Relaxed structures: Ga2STe2

Films of Ga2STe2 with (100) faces were cut to different thicknesses. Each has the bulk's composition, and bare surfaces. Indices refer to the conventional cell of the ordered crystal (Imm2). The in-plane lattice was held at the bulk's, and all atoms relaxed.

Ga2STe2 (Imm2), relaxed in HSE06:
{"group": "Imm2", "cell": {"a": 4.146, "b": 12.007, "c": 5.931}, "sites": [["Ga", "4d", 0, 0.1514, 0.9982], ["S", "2a", 0, 0, 0.2161], ["Te", "4d", 0, 0.3438, 0.2153]]}

The (100) surface of Ga2STe2 (Imm2), 6.2 Å film, relaxed in HSE06:
15
Lattice="12.0089 0 0 0 5.9311 0 0 0 17.1055" pbc="T T F"
S 6.004 2.297 5.644
Te 2.15 1.378 6.22
Te 9.859 1.378 6.22
Ga 4.163 2.774 6.768
Ga 7.846 2.774 6.768
Ga 1.735 0.311 8.553
Ga 10.273 0.311 8.553
Te 4.121 4.668 8.553
Te 7.888 4.668 8.553
S 0 4.847 8.553
Ga 4.163 2.774 10.337
Ga 7.846 2.774 10.337
Te 2.15 1.378 10.885
Te 9.859 1.378 10.885
S 6.004 2.297 11.461

The (100) surface of Ga2STe2 (Imm2), 6.2 Å film, relaxed in PBEsol:
15
Lattice="11.8917 0 0 0 5.724 0 0 0 17.1055" pbc="T T F"
S 5.946 2.034 5.795
Te 2.028 1.407 6.244
Te 9.863 1.407 6.244
Ga 4.105 2.677 6.829
Ga 7.787 2.677 6.829
Ga 1.696 0.264 8.553
Ga 10.196 0.264 8.553
S 0 4.549 8.553
Te 4.122 4.633 8.553
Te 7.77 4.633 8.553
Ga 4.105 2.677 10.276
Ga 7.787 2.677 10.276
Te 2.028 1.407 10.861
Te 9.863 1.407 10.861
S 5.946 2.034 11.31

The (100) surface of Ga2STe2 (Imm2), 6.2 Å film, relaxed in r2SCAN:
15
Lattice="12.0161 0 0 0 5.8811 0 0 0 17.1055" pbc="T T F"
S 6.008 2.153 5.774
Te 2.107 1.419 6.233
Te 9.909 1.419 6.233
Ga 4.152 2.746 6.809
Ga 7.864 2.746 6.809
Ga 1.726 0.3 8.553
Ga 10.29 0.3 8.553
Te 4.127 4.68 8.553
Te 7.889 4.68 8.553
S 0 4.778 8.553
Ga 4.152 2.746 10.297
Ga 7.864 2.746 10.297
Te 2.107 1.419 10.872
Te 9.909 1.419 10.872
S 6.008 2.153 11.332

The (100) surface of Ga2STe2 (Imm2), 8.2 Å film, relaxed in HSE06:
20
Lattice="12.0089 0 0 0 5.9311 0 0 0 19.1582" pbc="T T F"
S 6.004 2.083 5.978
Te 2.078 1.495 6.175
Te 9.931 1.495 6.175
Ga 4.14 2.732 6.964
Ga 7.869 2.732 6.964
Ga 1.791 0.138 8.352
Ga 10.218 0.138 8.352
S 0 4.748 8.573
Te 4.115 4.717 8.636
Te 7.894 4.717 8.636
Te 1.89 1.751 10.522
Te 10.119 1.751 10.522
S 6.004 1.783 10.585
Ga 4.214 3.103 10.807
Ga 7.795 3.103 10.807
Ga 1.864 5.697 12.194
Ga 10.144 5.697 12.194
Te 3.926 4.46 12.983
Te 8.083 4.46 12.983
S 0 5.048 13.18

The (100) surface of Ga2STe2 (Imm2), 8.2 Å film, relaxed in PBEsol:
20
Lattice="11.8917 0 0 0 5.724 0 0 0 19.1582" pbc="T T F"
S 5.946 1.893 6.045
Te 1.983 1.494 6.205
Te 9.909 1.494 6.205
Ga 4.097 2.625 7.003
Ga 7.794 2.625 7.003
Ga 1.755 0.122 8.375
Ga 10.137 0.122 8.375
S 0 4.48 8.6
Te 4.132 4.634 8.643
Te 7.76 4.634 8.643
Te 1.814 1.772 10.516
Te 10.078 1.772 10.516
S 5.946 1.618 10.558
Ga 4.191 2.984 10.783
Ga 7.701 2.984 10.783
Ga 1.848 5.487 12.156
Ga 10.043 5.487 12.156
Te 3.963 4.356 12.953
Te 7.929 4.356 12.953
S 0 4.755 13.113

The (100) surface of Ga2STe2 (Imm2), 8.2 Å film, relaxed in r2SCAN:
20
Lattice="12.0161 0 0 0 5.8811 0 0 0 19.1582" pbc="T T F"
S 6.008 2 6.046
Te 2.065 1.505 6.182
Te 9.951 1.505 6.182
Ga 4.141 2.7 6.984
Ga 7.875 2.7 6.984
Ga 1.784 0.139 8.355
Ga 10.232 0.139 8.355
S 0 4.692 8.56
Te 4.126 4.702 8.634
Te 7.891 4.702 8.634
Te 1.883 1.761 10.524
Te 10.134 1.761 10.524
S 6.008 1.751 10.598
Ga 4.224 3.08 10.803
Ga 7.792 3.08 10.803
Ga 1.867 5.641 12.174
Ga 10.149 5.641 12.174
Te 3.943 4.445 12.976
Te 8.073 4.445 12.976
S 0 4.94 13.113

The (100) surface of Ga2STe2 (Imm2), 10.3 Å film, relaxed in HSE06:
25
Lattice="12.0089 0 0 0 5.9311 0 0 0 21.211" pbc="T T F"
S 6.004 2.084 5.888
Te 2.057 1.463 6.217
Te 9.952 1.463 6.217
Ga 4.135 2.716 6.88
Ga 7.873 2.716 6.88
Ga 1.776 0.137 8.434
Ga 10.232 0.137 8.434
S 0 4.728 8.499
Te 4.134 4.716 8.544
Te 7.875 4.716 8.544
Te 1.901 1.718 10.605
S 6.004 1.735 10.605
Te 10.108 1.718 10.605
Ga 4.177 3.039 10.605
Ga 7.832 3.039 10.605
S 0 4.728 12.712
Te 4.134 4.716 12.667
Te 7.875 4.716 12.667
Ga 1.776 0.137 12.777
Ga 10.232 0.137 12.777
Ga 4.135 2.716 14.331
Ga 7.873 2.716 14.331
Te 2.057 1.463 14.994
Te 9.952 1.463 14.994
S 6.004 2.084 15.323

The (100) surface of Ga2STe2 (Imm2), 10.3 Å film, relaxed in PBEsol:
25
Lattice="11.8917 0 0 0 5.724 0 0 0 21.211" pbc="T T F"
S 5.946 1.886 5.979
Te 1.961 1.456 6.258
Te 9.931 1.456 6.258
Ga 4.089 2.606 6.934
Ga 7.802 2.606 6.934
Ga 1.741 0.119 8.471
Ga 10.15 0.119 8.471
S 0 4.456 8.527
Te 4.147 4.634 8.558
Te 7.745 4.634 8.558
S 5.946 1.582 10.605
Te 1.818 1.739 10.605
Te 10.074 1.739 10.605
Ga 4.154 2.936 10.605
Ga 7.738 2.936 10.605
Ga 1.741 0.119 12.74
Ga 10.15 0.119 12.74
S 0 4.456 12.684
Te 4.147 4.634 12.653
Te 7.745 4.634 12.653
Ga 4.089 2.606 14.277
Ga 7.802 2.606 14.277
Te 1.961 1.456 14.953
Te 9.931 1.456 14.953
S 5.946 1.886 15.232

The (100) surface of Ga2STe2 (Imm2), 10.3 Å film, relaxed in r2SCAN:
25
Lattice="12.0161 0 0 0 5.8811 0 0 0 21.211" pbc="T T F"
S 6.008 1.994 5.966
Te 2.041 1.471 6.226
Te 9.975 1.471 6.226
Ga 4.135 2.681 6.907
Ga 7.881 2.681 6.907
Ga 1.77 0.136 8.441
Ga 10.246 0.136 8.441
S 0 4.671 8.506
Te 4.142 4.701 8.543
Te 7.874 4.701 8.543
Te 1.891 1.73 10.605
S 6.008 1.708 10.605
Te 10.125 1.73 10.605
Ga 4.186 3.019 10.605
Ga 7.83 3.019 10.605
S 0 4.671 12.705
Te 4.142 4.701 12.668
Te 7.874 4.701 12.668
Ga 1.77 0.136 12.77
Ga 10.246 0.136 12.77
Ga 4.135 2.681 14.304
Ga 7.881 2.681 14.304
Te 2.041 1.471 14.985
Te 9.975 1.471 14.985
S 6.008 1.994 15.245

The (100) surface of Ga2STe2 (Imm2), 12.3 Å film, relaxed in HSE06:
30
Lattice="12.0089 0 0 0 5.9311 0 0 0 23.2637" pbc="T T F"
S 6.004 2.098 5.893
Te 2.074 1.468 6.18
Te 9.935 1.468 6.18
Ga 4.143 2.715 6.905
Ga 7.865 2.715 6.905
Ga 1.787 0.112 8.367
Ga 10.222 0.112 8.367
S 0 4.718 8.487
Te 4.124 4.698 8.589
Te 7.885 4.698 8.589
Te 1.882 1.72 10.534
S 6.004 1.728 10.506
Te 10.127 1.72 10.534
Ga 4.182 3.019 10.682
Ga 7.826 3.019 10.682
Ga 1.822 0.053 12.582
Ga 10.187 0.053 12.582
Te 4.122 4.685 12.73
Te 7.887 4.685 12.73
S 0 4.694 12.758
Te 1.88 1.732 14.675
Te 10.129 1.732 14.675
S 6.004 1.752 14.777
Ga 4.218 3.078 14.897
Ga 7.791 3.078 14.897
Ga 1.861 5.681 16.359
Ga 10.148 5.681 16.359
Te 3.93 4.434 17.083
Te 8.078 4.434 17.083
S 0 5.064 17.371

The (100) surface of Ga2STe2 (Imm2), 12.3 Å film, relaxed in PBEsol:
30
Lattice="11.8917 0 0 0 5.724 0 0 0 23.2637" pbc="T T F"
S 5.946 1.885 5.997
Te 1.974 1.465 6.234
Te 9.917 1.465 6.234
Ga 4.099 2.599 6.97
Ga 7.793 2.599 6.97
Ga 1.752 0.092 8.413
Ga 10.14 0.092 8.413
S 0 4.443 8.524
Te 4.14 4.612 8.613
Te 7.751 4.612 8.613
S 5.946 1.577 10.521
Te 1.803 1.739 10.541
Te 10.089 1.739 10.541
Ga 4.157 2.917 10.691
Ga 7.735 2.917 10.691
Ga 1.789 0.055 12.572
Ga 10.103 0.055 12.572
S 0 4.439 12.743
Te 4.143 4.601 12.723
Te 7.748 4.601 12.723
S 5.946 1.581 14.74
Te 1.806 1.75 14.651
Te 10.086 1.75 14.651
Ga 4.194 2.954 14.851
Ga 7.698 2.954 14.851
Ga 1.847 5.461 16.294
Ga 10.045 5.461 16.294
Te 3.972 4.327 17.03
Te 7.92 4.327 17.03
S 0 4.747 17.267

The (100) surface of Ga2STe2 (Imm2), 12.3 Å film, relaxed in r2SCAN:
30
Lattice="12.0161 0 0 0 5.8811 0 0 0 23.2637" pbc="T T F"
S 6.008 2.003 5.971
Te 2.058 1.473 6.191
Te 9.958 1.473 6.191
Ga 4.143 2.677 6.932
Ga 7.873 2.677 6.932
Ga 1.781 0.11 8.377
Ga 10.235 0.11 8.377
S 0 4.66 8.493
Te 4.134 4.68 8.588
Te 7.882 4.68 8.588
Te 1.875 1.732 10.535
S 6.008 1.7 10.527
Te 10.141 1.732 10.535
Ga 4.192 2.999 10.684
Ga 7.824 2.999 10.684
Ga 1.816 0.058 12.579
Ga 10.2 0.058 12.579
S 0 4.641 12.737
Te 4.133 4.672 12.729
Te 7.883 4.672 12.729
Te 1.874 1.739 14.675
Te 10.142 1.739 14.675
S 6.008 1.72 14.771
Ga 4.227 3.051 14.887
Ga 7.789 3.051 14.887
Ga 1.865 5.618 16.332
Ga 10.151 5.618 16.332
Te 3.95 4.414 17.073
Te 8.066 4.414 17.073
S 0 4.943 17.293
